Relaxed crystal structures

LaOI (P4/nmm), relaxed in r2SCAN+rVV10:
{"group": "P4/nmm", "origin": 2, "cell": {"a": 4.152, "c": 9.137}, "sites": [["La", "2c", 0.25, 0.25, 0.1297], ["O", "2a", 0.75, 0.25, 0], ["I", "2c", 0.25, 0.25, 0.666]]}

HgIO3 (P-1), relaxed in r2SCAN+rVV10:
{"group": "P-1", "cell": {"a": 4.455, "b": 4.491, "c": 9.204, "alpha": 101.69, "beta": 82.99, "gamma": 85.99}, "sites": [["Hg", "2i", -0.0532, 0.2255, 0.1109], ["I", "2i", 0.4046, 0.6937, 0.3472], ["O", "2i", 0.4145, 0.0997, 0.3584], ["O", "2i", 0.8174, 0.5753, 0.3234], ["O", "2i", 0.3756, 0.5625, 0.1515]]}

AlOI (Pmmn), relaxed in r2SCAN+rVV10:
{"group": "Pmmn", "origin": 2, "cell": {"a": 3.637, "b": 3.499, "c": 8.998}, "sites": [["Al", "2b", 0.25, 0.75, 0.0881], ["O", "2a", 0.25, 0.25, -0.0334], ["I", "2a", 0.25, 0.25, 0.315]]}

SiOI2 (C2), relaxed in r2SCAN+rVV10:
{"group": "C2", "cell": {"a": 14.632, "b": 4.89, "c": 7.466, "beta": 95.37}, "sites": [["Si", "4c", 0.234, 0.044, -0.1206], ["O", "4c", 0.2575, 0.2263, 0.0598], ["I", "4c", 0.345, 0.1379, -0.3337], ["I", "4c", 0.0773, 0.1336, -0.2419]]}

Pb2(BO3)I (P321), relaxed in r2SCAN+rVV10:
{"group": "P321", "cell": {"a": 5.001, "c": 7.178}, "sites": [["Pb", "2d", "1/3", "2/3", 0.1976], ["B", "1a", 0, 0, 0], ["O", "3e", 0.2756, 0, 0], ["I", "1b", 0, 0, 0.5]]}

Ge2(BO3)I (P321), relaxed in r2SCAN+rVV10:
{"group": "P321", "cell": {"a": 4.645, "c": 6.717}, "sites": [["Ge", "2d", "1/3", "2/3", 0.1834], ["B", "1a", 0, 0, 0], ["O", "3e", 0.2974, 0, 0], ["I", "1b", 0, 0, 0.5]]}

LiAs2O3I (P321), relaxed in r2SCAN+rVV10:
{"group": "P321", "cell": {"a": 4.992, "c": 6.03}, "sites": [["Li", "1a", 0, 0, 0], ["As", "2d", "1/3", "2/3", 0.158], ["O", "3e", 0.3797, 0, 0], ["I", "1b", 0, 0, 0.5]]}

KAs2O3I (R3m), relaxed in r2SCAN+rVV10:
{"group": "R3m", "cell": {"a": 5.277, "c": 18.806}, "sites": [["I", "3a", 0, 0, 0], ["K", "3a", 0, 0, 0.2205], ["As", "3a", 0, 0, 0.4296], ["As", "3a", 0, 0, 0.7629], ["O", "9b", 0.4997, 0.5003, 0.1487]]}

LiSb2O3I (P321), relaxed in r2SCAN+rVV10:
{"group": "P321", "cell": {"a": 5.222, "c": 6.299}, "sites": [["Li", "1a", 0, 0, 0], ["Sb", "2d", "1/3", "2/3", 0.1738], ["O", "3e", 0.3616, 0, 0], ["I", "1b", 0, 0, 0.5]]}
